Relaxed crystal structures

LuFe4Al8 (I4/mmm), relaxed in r2SCAN:
{"group": "I4/mmm", "cell": {"a": 8.657, "c": 4.974}, "sites": [["Lu", "2a", 0, 0, 0], ["Fe", "8f", 0.25, 0.25, 0.25], ["Al", "8i", 0.3407, 0, 0], ["Al", "8j", 0.2798, 0.5, 0]]}

LuCu4Al8 (I4/mmm), relaxed in r2SCAN:
{"group": "I4/mmm", "cell": {"a": 8.707, "c": 5.055}, "sites": [["Lu", "2a", 0, 0, 0], ["Cu", "8f", 0.25, 0.25, 0.25], ["Al", "8i", 0.3477, 0, 0], ["Al", "8j", 0.2823, 0.5, 0]]}

HoMn6Sn6 (P6/mmm), relaxed in r2SCAN:
{"group": "P6/mmm", "cell": {"a": 5.646, "c": 9.088}, "sites": [["Ho", "1a", 0, 0, 0], ["Mn", "6i", 0.5, 0, 0.2468], ["Sn", "2c", "1/3", "2/3", 0], ["Sn", "2d", "1/3", "2/3", 0.5], ["Sn", "2e", 0, 0, 0.3379]]}

MnFe2Sn3 (Cmmm), relaxed in r2SCAN:
{"group": "Cmmm", "cell": {"a": 5.33, "b": 9.344, "c": 4.527}, "sites": [["Mn", "2a", 0, 0, 0], ["Fe", "4e", 0.25, 0.25, 0], ["Sn", "2b", 0.5, 0, 0], ["Sn", "4j", 0, 0.1681, 0.5]]}

CoSn (P6/mmm), relaxed in r2SCAN:
{"group": "P6/mmm", "cell": {"a": 5.258, "c": 4.293}, "sites": [["Co", "3f", 0.5, 0, 0], ["Sn", "1a", 0, 0, 0], ["Sn", "2d", "1/3", "2/3", 0.5]]}

Cr2Ga (I4/mmm), relaxed in r2SCAN:
{"group": "I4/mmm", "cell": {"a": 3.039, "c": 8.83}, "sites": [["Cr", "4e", 0, 0, 0.3277], ["Ga", "2a", 0, 0, 0]]}

Hf2Fe3Si (P63/mmc), relaxed in r2SCAN:
{"group": "P6_3/mmc", "cell": {"a": 4.93, "c": 8.041}, "sites": [["Hf", "4f", "1/3", "2/3", 0.0637], ["Fe", "6h", 0.8303, 0.6606, 0.25], ["Si", "2a", 0, 0, 0]]}
